Relaxed structures from a DFT study of a Si dangling bond (backed by one Ge, one O and one Si) near the interface of HfO2/SiO2 on Si0.5Ge0.5(001) strained to Si

They can include metastable forms and reference structures, such as a clean host or a free molecule. Learned potentials proposed many of the starting structures, and made any amorphous part.

A periodic cell (Ge40H3Hf33O130Si82, charge +1), relaxed in r2SCAN:
288
Lattice="10.8885 0 0 0 10.8885 0 1.0953 -0.3708 38.3968" pbc="T T T"
O 2.833 2.751 0.026
O 8.294 8.131 0.072
Si 9.45 9.271 0.14
Si 4.023 3.861 0.164
Si 1.957 7.051 0.238
Si 4.02 9.441 0.234
Si 1.579 1.742 0.27
Si 7.199 6.966 0.346
Si 7.474 1.809 0.424
Si 9.105 3.621 0.44
Si 0.188 8.103 1.44
Si 2.814 0.095 1.501
Si 5.633 2.747 1.544
Ge 5.586 8.224 1.534
Si 8.464 0.045 1.571
Si 3.013 5.489 1.58
Ge 0.056 2.797 1.682
Si 8.292 5.411 1.687
Si 4.237 1.383 2.915
Si 9.745 6.792 2.942
Ge 1.522 9.515 2.887
Ge 6.999 9.605 2.944
Ge 1.536 4.201 2.983
Ge 4.299 6.843 3.033
Ge 9.732 1.32 3.114
Ge 6.91 4.088 3.068
Si 5.566 0.025 4.349
Si 2.897 2.747 4.309
Si 8.366 8.172 4.298
Si 8.337 2.735 4.423
Si 0.152 5.494 4.418
Si 2.904 8.227 4.36
Ge 5.614 5.485 4.499
Ge 0.237 10.838 4.454
Ge 1.593 1.411 5.806
Ge 6.958 1.359 5.769
Ge 4.169 4.093 5.805
Si 9.7 4.098 5.794
Ge 1.554 6.855 5.77
Ge 7.047 6.876 5.826
Ge 9.654 9.505 5.795
Si 4.253 9.554 5.78
Si 2.932 0.026 7.195
Si 8.333 0.024 7.18
Ge 5.595 2.742 7.192
Si 11.034 2.731 7.188
Si 2.882 5.505 7.202
Si 8.374 5.45 7.199
Si 5.597 8.198 7.192
Ge 11.055 8.175 7.225
Ge 4.244 1.388 8.639
Si 9.675 1.368 8.575
Ge 1.528 4.114 8.57
Ge 6.979 4.118 8.611
Si 4.258 6.82 8.588
Ge 9.679 6.805 8.646
Ge 7 9.541 8.589
Ge 1.55 9.581 8.618
Ge 5.655 0.029 10.034
Si 10.982 0.007 9.989
Si 8.321 2.699 9.98
Si 2.919 2.823 9.994
Si 5.578 5.459 10.004
Si 2.931 8.185 9.977
Si 8.342 8.195 10.031
Ge 11.06 5.44 10.06
Ge 1.532 1.403 11.27
Si 4.269 4.125 11.448
Ge 9.602 4.075 11.419
Ge 6.955 6.819 11.404
Ge 1.572 6.86 11.419
Ge 4.281 9.527 11.412
Si 9.666 9.537 11.441
Ge 7.011 1.391 11.503
Si 2.902 0.086 12.654
Ge 10.996 2.654 12.759
Si 8.257 5.436 12.839
Si 2.976 5.557 12.824
Si 11.059 8.203 12.801
Si 8.312 -0.068 12.902
Si 5.581 2.745 12.868
Ge 5.653 8.189 12.916
Ge 1.628 4.079 14.069
Ge 1.603 9.616 14.059
Si 4.232 1.297 14.156
Si 9.638 6.888 14.161
Ge 9.711 1.239 14.269
Ge 6.889 4.106 14.335
Ge 4.202 6.902 14.391
Ge 7.013 9.53 14.493
Si 10.697 5.07 15.078
Si 2.657 2.464 15.419
Si 0.523 0.18 15.545
Si 8.57 2.867 15.482
Si 3.256 8.8 15.549
Si 5.045 10.446 15.54
Si 5.806 5.78 15.683
O 9.717 4.038 15.844
Si 8.22 7.848 15.811
O 1.528 1.41 15.935
O 7.047 6.761 16.095
O 3.141 3.26 16.74
H 5.281 0.052 16.926
O 8.125 2.137 16.858
O 2.494 8.687 17.017
O 11.204 10.27 16.955
O 5.072 5.465 17.092
O 8.951 8.072 17.257
Si 1.304 9.376 17.909
O 6.496 3.609 18.16
O 10.144 5.901 18.182
Si 7.851 2.742 18.346
Si 2.628 3.351 18.285
O 1.103 3.961 18.327
Si 5.317 4.672 18.477
Si 9.836 7.471 18.502
O 11.256 8.235 18.557
O 9.25 3.493 18.734
O 2.705 1.874 18.898
Si 10.544 4.49 18.921
O 3.84 4.197 18.976
O 1.995 10.252 19.066
O 7.417 1.582 19.349
O 5.96 5.583 19.639
Si 2.103 0.76 19.893
O 9.048 7.664 19.926
O 0.606 1.294 20.237
O 6.686 10.098 20.306
O 10.738 4.755 20.485
Si 7.55 0.569 20.597
O 9.154 0.293 20.707
O 2.978 0.589 21.227
Si 6.426 5.199 21.151
Si 10.402 1.049 21.381
O 7.875 4.54 21.379
Si 9.248 7.985 21.521
Hf 6.034 8.825 21.656
O 5.329 4.159 21.774
O 6.428 6.676 21.837
O 10.432 8.949 21.833
O 7.13 1.206 22.007
O 3.3 5.763 21.983
Hf 9.765 4.483 22.141
O 10.054 2.439 22.213
O 4.181 8.241 22.175
O 7.916 8.585 22.344
O 9.37 6.589 22.395
O 2.898 3.147 22.504
Si 3.932 4.374 22.529
O 1.588 7.695 22.465
O 11.013 0.275 22.667
Si 3.056 7.194 22.684
O 5.419 10.296 22.916
Hf 3.194 1.043 23.148
Hf 0.719 9.232 23.427
O 11.334 4.822 23.451
O 2.604 9.958 23.611
Hf 7.627 6.657 23.656
Hf 6.614 0.858 23.895
O 4.948 1.98 23.93
O 1.609 1.815 24.042
O 6.511 5.033 24.138
O 3.875 4.619 24.181
Hf 10.459 1.542 24.295
O 8.44 1.994 24.339
O 8.9 4.873 24.255
O 5.92 7.642 24.347
O 3.389 7.226 24.359
Hf 1.879 3.833 24.496
Hf 4.465 9.207 24.46
O 11.496 7.834 24.967
Hf 10.465 6.038 25.055
O 8.771 7.465 25.108
O 10.668 10.605 25.061
O 6.245 10.156 25.234
Hf 7.539 3.623 25.335
Hf 5.079 5.944 25.305
O 3.743 0.35 25.37
O 11.033 3.088 25.579
O 1.417 5.489 25.779
O 6.62 1.683 25.89
Hf 4.582 2.216 26.067
O 2.749 3.013 26.216
O 5.624 4.029 26.243
Hf 2.186 7.326 26.33
O 3.747 8.782 26.355
O 6.735 6.283 26.64
O 3.793 6.038 26.825
O 9.827 6.003 26.928
O 8.631 9.778 26.85
Hf 6.844 -0.243 27.103
Hf 8.332 7.596 27.109
Hf 10.55 10.427 27.115
O 1.485 0.783 27.17
O 8.031 3.768 27.227
O 1.309 9.124 27.188
Hf 3.046 10.481 27.229
O 9.954 1.462 27.352
Hf 0.968 2.722 27.482
O 4.723 0.882 27.676
O 6.531 8.811 27.887
Hf 6.542 4.922 28.211
O 10.004 7.951 28.343
O 1.97 6.905 28.388
O 7.3 1.137 28.527
O 10.422 3.921 28.525
O 2.277 3.792 28.638
Hf 8.908 2.503 28.703
O 4.94 3.656 28.752
Hf 3.405 5.477 28.81
O 8.055 6.18 28.865
Hf 9.987 5.862 29.075
O 5.254 6.384 29.168
O 2.797 9.726 29.186
O 10.65 10.34 29.198
Hf 0.863 8.519 29.302
Hf 5.631 1.886 29.534
O 0.954 1.873 29.668
O 7.329 3.479 29.726
Hf 5.797 8.323 29.716
O 5.44 10.481 29.979
O 3.761 1.511 30.221
O 11.098 6.945 30.439
Hf 2.387 2.973 30.523
O 9.309 1.89 30.597
O 2.939 5.118 30.698
O 7.41 8.198 30.698
Hf 3.637 10.364 30.84
Hf 10.929 0.497 30.909
O 9.564 4.676 31.058
O 4.429 8.469 31.21
O 0.949 9.369 31.211
O 5.878 2.517 31.564
Hf 7.957 3.253 31.718
O 1.975 0.867 31.924
O 1.083 3.699 31.969
Si 10.604 4.512 32.275
Si 7.737 8.408 32.266
O 3.527 3.388 32.394
O 7.103 4.934 32.405
O 9.198 7.849 32.535
Hf 11.19 7.877 32.467
O 9.907 0.098 32.599
O 2.419 7.221 32.584
O 7.486 9.958 32.63
Si 4.858 2.611 32.84
Hf 2.54 5.193 32.777
O 11.26 5.821 32.945
O 7.832 1.713 32.95
O 3.243 9.846 33.018
O 6.525 7.597 33.085
Si 8.432 0.252 33.239
O 4.288 1.129 33.216
Si 2.777 0.484 33.311
O 4.748 5.95 33.264
Hf 4.082 7.959 33.281
O 9.787 3.588 33.373
Si 6.398 5.944 33.416
O 5.458 3.332 34.177
O 11.22 8.723 34.265
O 1.949 0.782 34.63
O 2.459 5.201 34.742
O 7.203 5.844 34.835
O 8.283 0.07 34.865
Si 10.002 3.437 35.034
O 3.441 7.618 35.142
O 11.523 2.882 35.392
O 8.803 2.518 35.576
O 9.666 4.919 35.574
O 9.279 7.47 35.582
O 3.502 2.545 35.663
Si 5.129 2.803 35.7
Si 10.779 8.139 35.693
O 6.211 1.574 35.837
Si 1.972 1.958 35.755
Si 8.512 6.056 35.784
Si 2.464 6.454 35.759
Si 7.824 1.249 35.868
O 11.848 6.983 36.065
O 10.831 9.215 36.948
O 5.458 3.795 36.961
O 1.877 1.258 37.219
O 2.89 5.882 37.228
O 7.908 5.956 37.293
O 8.152 0.787 37.375
H 5.725 9.622 37.392
H 10.685 3.675 37.51
O 3.991 7.954 38.221

A periodic cell (Ge40H3Hf33O130Si82, charge +1), relaxed in HSE06:
288
Lattice="10.8885 0 0 0 10.8885 0 1.0953 -0.3708 38.3968" pbc="T T T"
O 2.835 2.74 0.047
O 8.299 8.123 0.094
Si 4.021 3.849 0.174
Si 1.958 7.053 0.242
Si 9.452 9.262 0.15
Si 4.019 9.441 0.241
Si 1.584 1.73 0.28
Si 7.468 1.802 0.439
Si 7.2 6.964 0.355
Si 9.094 3.61 0.458
Si 0.189 8.096 1.447
Si 2.818 0.091 1.511
Ge 5.584 8.221 1.538
Si 8.462 0.036 1.575
Si 5.629 2.741 1.556
Si 3.01 5.484 1.578
Ge 0.054 2.789 1.684
Si 8.289 5.407 1.696
Si 4.236 1.377 2.923
Si 9.746 6.785 2.945
Ge 1.522 9.509 2.89
Ge 6.997 9.6 2.948
Ge 1.533 4.198 2.981
Ge 4.297 6.836 3.034
Ge 9.73 1.312 3.116
Ge 6.908 4.084 3.074
Si 2.894 2.744 4.307
Si 8.366 8.165 4.296
Si 5.564 0.02 4.351
Si 8.338 2.73 4.423
Si 0.149 5.487 4.417
Si 2.905 8.223 4.36
Ge 5.611 5.481 4.503
Ge 0.238 10.831 4.456
Ge 1.592 1.408 5.805
Ge 6.958 1.354 5.768
Ge 4.164 4.089 5.806
Si 9.7 4.092 5.792
Ge 1.552 6.85 5.767
Ge 7.047 6.873 5.827
Si 4.252 9.55 5.78
Ge 9.652 9.5 5.795
Si 2.933 0.022 7.192
Si 8.334 0.022 7.178
Ge 5.593 2.737 7.189
Si 11.031 2.727 7.185
Si 8.375 5.444 7.195
Si 2.88 5.504 7.2
Si 5.595 8.195 7.189
Ge 11.054 8.17 7.222
Ge 4.242 1.385 8.637
Si 9.674 1.365 8.571
Ge 1.526 4.111 8.566
Ge 6.978 4.113 8.606
Si 4.256 6.818 8.583
Ge 9.678 6.8 8.644
Ge 7 9.539 8.584
Ge 1.548 9.577 8.613
Ge 5.656 0.027 10.03
Si 10.98 0.005 9.98
Si 8.32 2.694 9.974
Si 2.918 2.823 9.989
Si 5.576 5.457 9.993
Si 2.933 8.183 9.97
Si 8.342 8.193 10.024
Ge 11.06 5.436 10.057
Ge 1.529 1.401 11.26
Si 4.269 4.125 11.438
Ge 9.6 4.073 11.413
Ge 6.951 6.819 11.391
Ge 1.573 6.86 11.412
Ge 4.281 9.524 11.409
Si 9.665 9.537 11.43
Ge 7.009 1.389 11.499
Si 2.901 0.088 12.645
Ge 10.995 2.65 12.751
Si 8.252 5.44 12.824
Si 2.984 5.56 12.813
Si 11.056 8.205 12.788
Si 8.313 -0.074 12.892
Si 5.576 2.745 12.858
Ge 5.655 8.186 12.909
Ge 1.641 4.072 14.048
Ge 1.604 9.614 14.047
Si 4.23 1.296 14.147
Si 9.628 6.894 14.142
Ge 9.709 1.234 14.261
Ge 6.886 4.109 14.317
Ge 4.206 6.902 14.388
Ge 7.016 9.523 14.482
Si 10.683 5.056 15.018
Si 2.656 2.462 15.412
Si 0.526 0.179 15.534
Si 8.565 2.87 15.463
Si 3.26 8.803 15.534
Si 5.049 10.444 15.521
Si 5.815 5.779 15.679
O 9.714 4.042 15.807
Si 8.223 7.846 15.806
O 1.524 1.412 15.914
O 7.054 6.759 16.086
O 3.125 3.26 16.734
O 8.115 2.155 16.841
H 5.287 0.046 16.906
O 11.215 10.273 16.943
O 2.506 8.696 17.005
O 5.092 5.451 17.087
O 8.959 8.07 17.248
Si 1.316 9.381 17.895
O 6.483 3.587 18.181
O 10.152 5.911 18.184
Si 7.853 2.741 18.335
Si 2.618 3.358 18.277
O 1.098 3.971 18.325
Si 5.316 4.664 18.476
Si 9.847 7.48 18.494
O 11.267 8.241 18.538
O 9.243 3.509 18.71
O 2.689 1.885 18.896
Si 10.54 4.497 18.915
O 3.833 4.202 18.96
O 2.004 10.258 19.052
O 7.45 1.565 19.329
O 5.956 5.574 19.638
Si 2.098 0.763 19.884
O 9.068 7.681 19.919
O 0.596 1.274 20.231
O 6.684 10.1 20.294
O 10.719 4.743 20.48
Si 7.55 0.566 20.588
O 9.15 0.284 20.724
O 2.971 0.602 21.216
Si 6.414 5.198 21.152
Si 10.4 1.042 21.382
O 7.859 4.541 21.392
Si 9.246 7.981 21.519
Hf 6.029 8.821 21.637
O 5.314 4.168 21.777
O 6.414 6.675 21.833
O 10.42 8.941 21.865
O 7.116 1.207 21.989
O 3.29 5.772 21.994
Hf 9.754 4.48 22.14
O 10.055 2.433 22.21
O 4.184 8.243 22.177
O 7.907 8.57 22.327
O 9.358 6.582 22.382
O 2.89 3.161 22.513
Si 3.922 4.385 22.536
O 1.593 7.711 22.468
O 11.017 0.276 22.667
Si 3.057 7.205 22.689
O 5.441 10.278 22.914
Hf 3.178 1.051 23.139
Hf 0.723 9.239 23.435
O 11.313 4.816 23.457
O 2.613 9.967 23.605
Hf 7.618 6.657 23.65
Hf 6.612 0.862 23.88
O 4.933 1.964 23.918
O 1.6 1.828 24.034
O 6.507 5.036 24.148
O 3.87 4.626 24.184
Hf 10.458 1.552 24.288
O 8.434 2.002 24.334
O 8.89 4.879 24.252
O 3.39 7.236 24.361
O 5.918 7.637 24.357
Hf 1.872 3.841 24.502
Hf 4.47 9.211 24.46
O 11.492 7.84 24.971
Hf 10.456 6.043 25.053
O 8.764 7.456 25.104
O 10.668 10.622 25.063
O 6.243 10.171 25.235
Hf 7.531 3.628 25.341
Hf 5.078 5.943 25.315
O 3.736 0.352 25.378
O 11.035 3.084 25.582
O 1.409 5.499 25.77
O 6.61 1.694 25.869
Hf 4.574 2.211 26.05
O 2.743 3.015 26.212
O 5.617 4.029 26.25
Hf 2.184 7.331 26.333
O 3.737 8.79 26.351
O 6.731 6.284 26.65
O 3.785 6.047 26.829
O 8.635 9.78 26.85
O 9.821 6.009 26.927
Hf 6.851 -0.237 27.099
Hf 8.334 7.595 27.11
Hf 10.554 10.439 27.117
O 1.485 0.786 27.18
O 8.018 3.769 27.235
O 1.308 9.131 27.194
Hf 3.044 10.484 27.237
O 9.958 1.47 27.366
Hf 0.965 2.723 27.488
O 4.722 0.898 27.671
O 6.54 8.825 27.893
Hf 6.542 4.93 28.222
O 10.005 7.944 28.345
O 1.967 6.909 28.386
O 7.292 1.15 28.518
O 10.417 3.926 28.527
O 2.276 3.793 28.641
Hf 8.903 2.51 28.708
O 4.942 3.679 28.777
Hf 3.405 5.48 28.813
O 8.057 6.187 28.866
Hf 9.989 5.869 29.073
O 5.247 6.4 29.169
O 2.798 9.728 29.194
O 10.653 10.338 29.195
Hf 0.861 8.522 29.302
Hf 5.628 1.893 29.534
O 0.953 1.878 29.681
O 7.328 3.479 29.736
Hf 5.801 8.337 29.721
O 5.434 10.487 29.97
O 3.763 1.517 30.225
O 11.095 6.949 30.438
Hf 2.387 2.979 30.527
O 9.299 1.882 30.594
O 2.928 5.116 30.697
O 7.409 8.217 30.707
Hf 3.639 10.374 30.845
Hf 10.923 0.495 30.909
O 9.573 4.658 31.081
O 4.442 8.488 31.22
O 0.935 9.368 31.21
O 5.885 2.507 31.574
Hf 7.96 3.251 31.726
O 1.977 0.858 31.926
O 1.097 3.699 31.985
Si 10.617 4.504 32.293
Si 7.746 8.416 32.271
O 3.541 3.399 32.386
O 7.108 4.929 32.424
O 9.205 7.855 32.531
Hf 11.192 7.874 32.469
O 9.911 0.104 32.602
O 2.431 7.225 32.588
O 7.497 9.96 32.647
Si 4.859 2.61 32.842
Hf 2.549 5.199 32.779
O 11.274 5.821 32.94
O 7.848 1.716 32.96
O 3.249 9.852 33.02
O 6.541 7.599 33.089
Si 8.443 0.255 33.25
O 4.28 1.134 33.213
Si 2.775 0.484 33.314
O 4.765 5.963 33.273
Hf 4.092 7.964 33.286
O 9.815 3.587 33.401
Si 6.412 5.95 33.426
O 5.449 3.321 34.186
O 11.215 8.713 34.271
O 1.949 0.785 34.631
O 2.471 5.217 34.742
O 7.215 5.852 34.843
O 8.294 0.073 34.874
Si 10.018 3.432 35.058
O 3.455 7.628 35.146
O 11.537 2.878 35.424
O 8.824 2.507 35.591
O 9.666 4.908 35.598
O 9.293 7.458 35.597
O 3.51 2.528 35.677
Si 5.133 2.79 35.708
Si 10.787 8.135 35.702
O 6.224 1.572 35.835
Si 1.981 1.944 35.77
Si 8.519 6.053 35.798
Si 2.48 6.466 35.76
Si 7.835 1.247 35.877
O 11.866 6.992 36.07
O 5.458 3.773 36.974
O 10.832 9.205 36.96
O 1.895 1.234 37.226
O 2.901 5.894 37.228
O 7.909 5.96 37.303
O 8.147 0.792 37.387
H 5.718 9.62 37.397
H 10.663 3.662 37.524
O 3.983 7.962 38.24

A periodic cell (Ge40H3Hf33O130Si82, net moment 1 μB), relaxed in HSE06:
288
Lattice="10.8885 0 0 0 10.8885 0 1.0953 -0.3708 38.3968" pbc="T T T"
O 2.841 2.729 0.028
O 8.306 8.113 0.075
Si 4.026 3.841 0.176
Si 1.963 7.047 0.247
Si 9.456 9.255 0.152
Si 4.025 9.43 0.243
Si 1.592 1.721 0.282
Si 7.472 1.794 0.445
Si 7.206 6.958 0.356
Si 9.099 3.6 0.459
Si 0.195 8.091 1.449
Si 2.825 0.081 1.512
Ge 5.591 8.213 1.54
Si 8.467 0.027 1.577
Si 5.634 2.734 1.559
Si 3.015 5.476 1.579
Ge 0.061 2.781 1.683
Si 8.296 5.4 1.693
Si 4.242 1.369 2.925
Si 9.751 6.777 2.946
Ge 1.529 9.503 2.894
Ge 1.539 4.187 2.983
Ge 4.305 6.827 3.036
Ge 7.004 9.59 2.952
Ge 9.739 1.304 3.117
Ge 6.915 4.078 3.076
Si 2.902 2.735 4.311
Si 8.374 8.158 4.301
Si 5.571 0.013 4.353
Si 8.347 2.724 4.424
Si 0.156 5.478 4.416
Si 2.912 8.213 4.363
Ge 5.62 5.473 4.507
Ge 0.246 10.825 4.461
Ge 6.966 1.348 5.768
Ge 1.601 1.401 5.811
Ge 4.173 4.08 5.809
Si 9.708 4.087 5.796
Ge 1.557 6.837 5.765
Ge 7.056 6.866 5.832
Si 4.259 9.542 5.782
Ge 9.66 9.492 5.799
Si 2.942 0.012 7.197
Si 8.342 0.017 7.179
Ge 5.605 2.729 7.191
Si 11.043 2.724 7.191
Si 8.384 5.44 7.203
Si 2.886 5.495 7.201
Si 5.603 8.19 7.194
Ge 11.061 8.155 7.221
Ge 4.254 1.377 8.64
Si 9.684 1.359 8.573
Ge 1.538 4.107 8.575
Ge 6.986 4.107 8.61
Si 4.26 6.811 8.583
Ge 7.01 9.535 8.587
Ge 1.556 9.559 8.609
Ge 9.687 6.796 8.654
Ge 5.669 0.023 10.037
Si 10.989 -0.015 9.97
Si 8.338 2.697 9.977
Si 2.93 2.809 9.995
Si 5.579 5.452 9.994
Si 2.937 8.171 9.975
Si 8.346 8.192 10.033
Ge 11.072 5.433 10.067
Ge 1.531 1.378 11.244
Si 4.278 4.12 11.447
Ge 9.616 4.068 11.422
Ge 6.959 6.804 11.39
Ge 1.583 6.856 11.429
Ge 4.291 9.514 11.408
Si 9.675 9.535 11.441
Ge 7.027 1.39 11.5
Si 2.914 0.086 12.636
Ge 11.038 2.648 12.729
Si 2.968 5.521 12.828
Si 8.291 5.468 12.823
Si 11.045 8.187 12.805
Si 8.329 -0.06 12.904
Si 5.602 2.749 12.864
Ge 5.662 8.175 12.907
Ge 1.549 4.097 14.047
Ge 1.61 9.61 14.033
Si 4.233 1.311 14.14
Si 9.682 6.826 14.168
Ge 9.732 1.271 14.252
Ge 6.938 4.121 14.301
Ge 4.205 6.886 14.379
Ge 7.024 9.522 14.472
Si 2.641 2.506 15.368
Si 10.858 5.221 15.377
Si 0.543 0.194 15.512
Si 8.654 2.949 15.472
Si 3.266 8.799 15.519
Si 5.05 10.445 15.5
Si 5.841 5.778 15.654
Si 8.254 7.837 15.766
O 1.557 1.409 15.904
O 9.761 4.088 15.899
O 7.055 6.78 16.074
O 3.118 3.274 16.719
O 8.136 2.197 16.823
H 5.287 0.04 16.89
O 11.223 10.284 16.927
O 2.513 8.699 16.999
O 5.133 5.424 17.072
O 8.955 8.065 17.243
Si 1.314 9.381 17.871
O 6.491 3.562 18.244
Si 7.874 2.729 18.325
Si 2.621 3.364 18.256
O 10.114 5.912 18.269
O 1.101 3.971 18.352
Si 5.326 4.653 18.466
Si 9.837 7.494 18.49
O 11.261 8.252 18.536
O 9.252 3.485 18.768
O 2.694 1.891 18.889
Si 10.542 4.487 18.935
O 3.838 4.202 18.951
O 1.997 10.255 19.045
O 7.489 1.519 19.297
O 5.947 5.578 19.639
Si 2.096 0.764 19.859
O 9.062 7.721 19.927
O 0.595 1.277 20.225
O 6.694 10.086 20.297
O 10.743 4.718 20.509
Si 7.561 0.555 20.576
O 9.154 0.265 20.761
Si 6.407 5.191 21.143
O 2.964 0.605 21.203
Si 10.413 1.036 21.382
O 7.853 4.541 21.408
Si 9.239 7.982 21.524
Hf 6.031 8.805 21.622
O 5.31 4.161 21.779
O 6.403 6.664 21.84
O 10.402 8.941 21.909
O 7.106 1.212 21.969
O 3.287 5.77 21.999
Hf 9.751 4.472 22.136
O 10.058 2.421 22.223
O 4.186 8.241 22.207
O 7.894 8.558 22.34
O 9.354 6.577 22.383
O 2.88 3.162 22.512
Si 3.918 4.38 22.533
O 1.592 7.711 22.476
O 11.053 0.279 22.664
Si 3.053 7.2 22.698
O 5.452 10.264 22.905
Hf 3.167 1.047 23.116
Hf 0.726 9.24 23.445
O 11.308 4.813 23.468
Hf 7.614 6.643 23.646
O 2.621 9.967 23.608
Hf 6.61 0.857 23.857
O 4.924 1.949 23.905
O 1.607 1.827 24.045
O 3.87 4.615 24.184
O 6.503 5.022 24.154
Hf 10.462 1.551 24.279
O 8.433 1.994 24.332
O 8.886 4.875 24.265
O 3.384 7.224 24.37
O 5.916 7.621 24.371
Hf 1.871 3.838 24.502
Hf 4.476 9.202 24.45
O 11.492 7.837 24.98
Hf 10.455 6.04 25.052
O 8.76 7.449 25.105
O 10.667 10.619 25.061
O 6.247 10.165 25.225
Hf 7.531 3.619 25.341
Hf 5.076 5.932 25.318
O 3.739 0.345 25.389
O 11.033 3.076 25.585
O 1.406 5.494 25.777
O 6.605 1.688 25.859
Hf 4.569 2.2 26.038
O 2.743 3.013 26.216
O 5.616 4.019 26.259
Hf 2.185 7.326 26.334
O 3.738 8.785 26.349
O 6.729 6.278 26.657
O 3.784 6.038 26.834
O 8.638 9.774 26.848
O 9.818 6.005 26.929
Hf 6.855 -0.238 27.085
Hf 8.333 7.588 27.106
Hf 10.557 10.434 27.114
O 1.487 0.78 27.182
O 8.017 3.762 27.237
O 1.311 9.127 27.197
Hf 3.049 10.479 27.235
O 9.96 1.463 27.369
Hf 0.967 2.717 27.485
O 4.723 0.902 27.672
O 6.537 8.828 27.889
Hf 6.542 4.924 28.224
O 10.006 7.94 28.345
O 1.97 6.907 28.39
O 7.292 1.146 28.511
O 10.418 3.92 28.526
O 2.273 3.791 28.643
Hf 8.904 2.505 28.706
O 4.94 3.683 28.792
Hf 3.407 5.476 28.816
O 8.057 6.18 28.87
Hf 9.989 5.864 29.071
O 5.248 6.401 29.171
O 2.802 9.723 29.197
O 10.653 10.334 29.194
Hf 0.862 8.516 29.302
Hf 5.627 1.888 29.531
O 0.954 1.873 29.683
O 7.329 3.471 29.736
Hf 5.801 8.338 29.717
O 5.436 10.489 29.974
O 3.762 1.513 30.223
O 11.095 6.942 30.436
Hf 2.388 2.976 30.526
O 9.3 1.876 30.593
O 2.927 5.111 30.699
O 7.41 8.216 30.703
Hf 3.641 10.371 30.846
Hf 10.924 0.49 30.907
O 9.574 4.651 31.08
O 4.444 8.486 31.219
O 0.933 9.361 31.21
O 5.885 2.502 31.573
Hf 7.961 3.244 31.726
O 1.977 0.85 31.925
O 1.098 3.691 31.985
Si 10.617 4.496 32.293
Si 7.747 8.409 32.267
O 3.542 3.392 32.385
O 7.109 4.924 32.419
O 9.205 7.847 32.524
Hf 11.194 7.868 32.471
O 9.912 0.099 32.6
O 2.432 7.218 32.585
O 7.5 9.953 32.647
Si 4.86 2.604 32.842
Hf 2.549 5.192 32.782
O 11.275 5.813 32.938
O 7.847 1.707 32.955
O 3.248 9.844 33.02
O 6.542 7.592 33.084
O 4.281 1.124 33.205
Si 8.444 0.249 33.251
Si 2.775 0.476 33.314
O 4.767 5.957 33.27
Hf 4.092 7.957 33.285
O 9.814 3.579 33.399
Si 6.414 5.943 33.424
O 5.452 3.313 34.184
O 11.212 8.71 34.267
O 1.949 0.778 34.629
O 2.476 5.212 34.741
O 7.218 5.846 34.839
O 8.295 0.067 34.872
Si 10.019 3.426 35.06
O 3.456 7.622 35.142
O 11.539 2.871 35.416
O 8.822 2.5 35.583
O 9.667 4.904 35.591
O 9.294 7.453 35.586
O 3.511 2.522 35.665
Si 5.135 2.784 35.71
Si 10.787 8.131 35.702
O 6.225 1.563 35.829
Si 1.984 1.937 35.772
Si 8.521 6.048 35.799
Si 2.482 6.46 35.763
Si 7.836 1.24 35.881
O 11.865 6.983 36.055
O 5.463 3.768 36.97
O 10.837 9.199 36.957
O 1.9 1.225 37.222
O 2.9 5.89 37.228
O 7.911 5.955 37.299
O 8.152 0.787 37.386
H 5.721 9.609 37.395
H 10.657 3.643 37.518
O 3.992 7.95 38.231
